Relaxed structures from a DFT study of atomic O adsorbed on fluorinated rutile GeO2(110), with 5.6 terminal F and 5.6 bridging F per nm²

They can include metastable forms and reference structures, such as a clean host or a free molecule. Learned potentials proposed many of the starting structures, and made any amorphous part.

A slab (F24Ge48O85, net moment 2 μB), relaxed in r2SCAN+rVV10 with the first 78 atoms held:
157
Lattice="10.6193 0 0 3.3333 10.0826 0 0 0 30" pbc="T T F"
F 0.001 0 5
F 2.326 1.68 5
F 4.652 3.361 5
F 6.977 5.042 5
F 9.302 6.722 5
F 11.627 8.402 5
F 6.473 0.841 5.663
F 8.798 2.521 5.663
F 11.123 4.201 5.662
F 2.83 5.882 5.662
F 5.155 7.562 5.662
F 7.481 9.243 5.663
Ge 0 0.001 6.717
Ge 2.326 1.681 6.717
Ge 4.651 3.361 6.717
Ge 6.977 5.042 6.717
Ge 9.302 6.722 6.717
Ge 11.627 8.403 6.717
O 8.725 0.173 6.83
O 4.22 1.508 6.831
O 11.05 1.853 6.83
O 6.546 3.189 6.831
O 2.756 3.534 6.83
O 8.871 4.869 6.831
O 5.082 5.214 6.83
O 11.197 6.55 6.83
O 7.407 6.895 6.83
O 2.903 8.23 6.83
O 9.733 8.575 6.83
O 5.228 9.91 6.83
Ge 5.31 0.001 6.934
Ge 7.635 1.681 6.933
Ge 9.961 3.361 6.933
Ge 1.667 5.042 6.933
Ge 3.992 6.722 6.933
Ge 6.318 8.403 6.933
O 6.473 0.841 8.081
O 8.798 2.521 8.082
O 11.123 4.201 8.081
O 2.829 5.882 8.081
O 5.155 7.562 8.081
O 7.48 9.243 8.081
O 0.001 0 8.687
O 2.326 1.681 8.687
O 4.651 3.361 8.687
O 6.977 5.042 8.687
O 9.302 6.722 8.687
O 11.628 8.402 8.687
Ge 1.163 0.841 9.883
Ge 3.489 2.521 9.883
Ge 5.814 4.201 9.883
Ge 8.139 5.882 9.883
Ge 10.465 7.562 9.883
Ge 12.79 9.243 9.883
O 8.341 0.704 9.957
Ge 6.473 0.841 10.008
O 4.604 0.977 9.957
O 10.666 2.385 9.957
Ge 8.798 2.521 10.009
O 6.93 2.657 9.957
O 2.373 4.065 9.957
Ge 11.123 4.201 10.009
O 9.255 4.338 9.958
O 4.698 5.745 9.957
Ge 2.83 5.882 10.008
O 11.581 6.018 9.957
O 7.023 7.426 9.957
Ge 5.155 7.562 10.008
O 3.287 7.699 9.958
O 9.349 9.106 9.957
Ge 7.481 9.243 10.008
O 5.612 9.379 9.957
O 0 0.001 11.112
O 2.326 1.681 11.112
O 4.651 3.361 11.112
O 6.976 5.042 11.112
O 9.302 6.722 11.112
O 11.627 8.403 11.112
O 6.473 0.841 11.884
O 8.798 2.521 11.885
O 11.123 4.201 11.885
O 2.829 5.882 11.884
O 5.155 7.563 11.884
O 7.481 9.243 11.884
Ge 0 0.001 12.988
O 8.751 0.137 13.039
O 4.194 1.545 13.041
Ge 2.326 1.681 12.987
O 11.076 1.817 13.039
O 6.519 3.225 13.039
Ge 4.652 3.362 12.99
O 2.783 3.498 13.039
O 8.844 4.905 13.04
Ge 6.976 5.041 12.989
O 5.108 5.178 13.037
O 11.17 6.586 13.039
Ge 9.302 6.722 12.987
O 7.433 6.858 13.039
O 2.876 8.266 13.039
Ge 11.627 8.403 12.988
O 9.759 8.539 13.039
O 5.202 9.947 13.039
Ge 5.31 0.001 13.112
Ge 7.635 1.681 13.112
Ge 9.96 3.361 13.113
Ge 1.667 5.042 13.112
Ge 3.992 6.722 13.111
Ge 6.318 8.403 13.111
O 6.473 0.841 14.308
O 8.798 2.521 14.308
O 11.124 4.201 14.308
O 2.83 5.882 14.308
O 5.155 7.562 14.308
O 7.481 9.242 14.307
O 0 0.001 14.914
O 2.324 1.682 14.913
O 4.652 3.365 14.915
O 6.972 5.042 14.915
O 9.301 6.724 14.913
O 11.627 8.403 14.914
Ge 1.162 0.841 16.061
Ge 3.489 2.521 16.058
Ge 5.812 4.204 16.073
Ge 8.139 5.881 16.058
Ge 10.464 7.563 16.061
Ge 12.789 9.244 16.061
O 8.366 0.669 16.166
O 4.578 1.011 16.161
O 10.693 2.348 16.165
O 6.902 2.695 16.168
O 2.398 4.031 16.166
O 9.231 4.374 16.161
O 4.723 5.712 16.171
O 11.554 6.055 16.163
O 7.048 7.391 16.166
O 3.26 7.735 16.165
O 9.375 9.07 16.165
O 5.585 9.416 16.163
Ge 6.472 0.841 16.277
Ge 8.797 2.522 16.277
Ge 11.123 4.201 16.276
Ge 2.828 5.883 16.274
Ge 5.155 7.564 16.274
Ge 7.48 9.243 16.276
F 0 0 17.332
F 2.325 1.68 17.33
F 4.644 3.349 17.33
F 6.99 5.044 17.33
F 9.303 6.722 17.33
F 11.628 8.403 17.332
F 6.47 0.841 17.994
F 8.799 2.523 17.994
F 11.123 4.203 17.993
F 2.817 5.89 17.995
F 5.151 7.577 17.995
F 7.479 9.244 17.993
O 4.976 5.37 19.408
